Relaxed structures from a DFT study of Sc on Ta's site in TaN (P-6m2)

They can include metastable forms and reference structures, such as a clean host or a free molecule. Learned potentials proposed many of the starting structures, and made any amorphous part.

A periodic cell (N48ScTa47), relaxed in PBEsol:
96
Lattice="0 -10.1294 0 -8.7723 5.0647 0 0 0 -11.4834" pbc="T T T"
N -0.001 -8.432 -10.044
N -7.31 -5.882 -10.017
N -4.389 -5.911 -10.049
N -1.469 -5.914 -10.044
N -5.847 -3.368 -10.044
N -2.932 -3.381 -10.044
N -0.023 -3.39 -10.017
N -7.31 -0.841 -10.049
N -4.378 -0.85 -10.044
N -1.459 -0.846 -10.049
N -5.825 1.674 -10.017
N -2.915 1.684 -10.044
Ta -1.462 -7.597 -8.612
Ta -8.766 -5.063 -8.614
Ta -5.854 -5.063 -8.614
Ta -2.928 -5.067 -8.612
Ta -0.004 -5.061 -8.614
Ta -7.31 -2.528 -8.612
Ta -4.386 -2.533 -8.612
Ta -1.461 -2.539 -8.614
Ta -5.843 0.004 -8.614
Ta -2.92 -0.002 -8.612
Ta -7.31 2.532 -8.629
Ta -4.387 2.526 -8.614
N 0.001 -8.44 -7.175
N -4.387 -5.91 -7.175
N -1.463 -5.909 -7.175
N -5.849 -3.375 -7.175
N -2.925 -3.378 -7.175
N -0.001 -3.377 -7.175
N -7.31 -0.843 -7.175
N -4.384 -0.845 -7.175
N -1.461 -0.845 -7.175
N -5.847 1.687 -7.175
N -2.923 1.687 -7.175
N -7.31 4.221 -7.175
Ta -1.462 -7.597 -5.743
Ta -5.848 -5.065 -5.743
Ta -2.924 -5.065 -5.743
Ta 0.001 -5.065 -5.742
Ta -7.31 -2.532 -5.743
Ta -4.386 -2.533 -5.743
Ta -1.462 -2.532 -5.743
Ta -5.848 0 -5.743
Ta -2.923 -0.001 -5.743
Ta 0 0 -5.743
Ta -7.31 2.532 -5.742
Ta -4.386 2.533 -5.743
N 0.001 -8.44 -4.31
N -4.387 -5.91 -4.31
N -1.463 -5.909 -4.31
N -5.849 -3.375 -4.31
N -2.925 -3.378 -4.31
N -0.001 -3.377 -4.31
N -7.31 -0.843 -4.31
N -4.384 -0.845 -4.31
N -1.461 -0.845 -4.31
N -5.847 1.687 -4.31
N -2.923 1.687 -4.31
N -7.31 4.221 -4.31
Ta -1.462 -7.597 -2.873
Ta -8.766 -5.063 -2.871
Ta -5.854 -5.063 -2.871
Ta -2.928 -5.067 -2.873
Ta -0.004 -5.061 -2.871
Ta -7.31 -2.528 -2.873
Ta -4.386 -2.533 -2.873
Ta -1.461 -2.539 -2.871
Ta -5.843 0.004 -2.871
Ta -2.92 -0.002 -2.873
Ta -7.31 2.532 -2.856
Ta -4.387 2.526 -2.871
N -7.31 -5.882 -1.468
N -0.023 -3.39 -1.468
N -5.825 1.674 -1.468
N -0.001 -8.432 -1.441
N -4.389 -5.911 -1.436
N -1.469 -5.914 -1.441
N -5.847 -3.367 -1.441
N -2.932 -3.38 -1.441
N -7.31 -0.841 -1.436
N -4.378 -0.85 -1.441
N -1.459 -0.846 -1.436
N -2.915 1.684 -1.441
Ta -1.462 -7.597 -0.001
Ta -8.769 -5.063 -0.001
Ta -5.851 -5.063 -0.001
Ta -2.927 -5.067 -0.001
Ta -0.003 -5.063 -0.001
Ta -7.31 -2.529 -0.001
Ta -4.386 -2.533 -0.001
Ta -1.462 -2.536 -0.001
Ta -5.845 0.001 -0.001
Ta -2.921 -0.002 -0.001
Sc -7.31 2.532 -0.001
Ta -4.386 2.529 -0.001
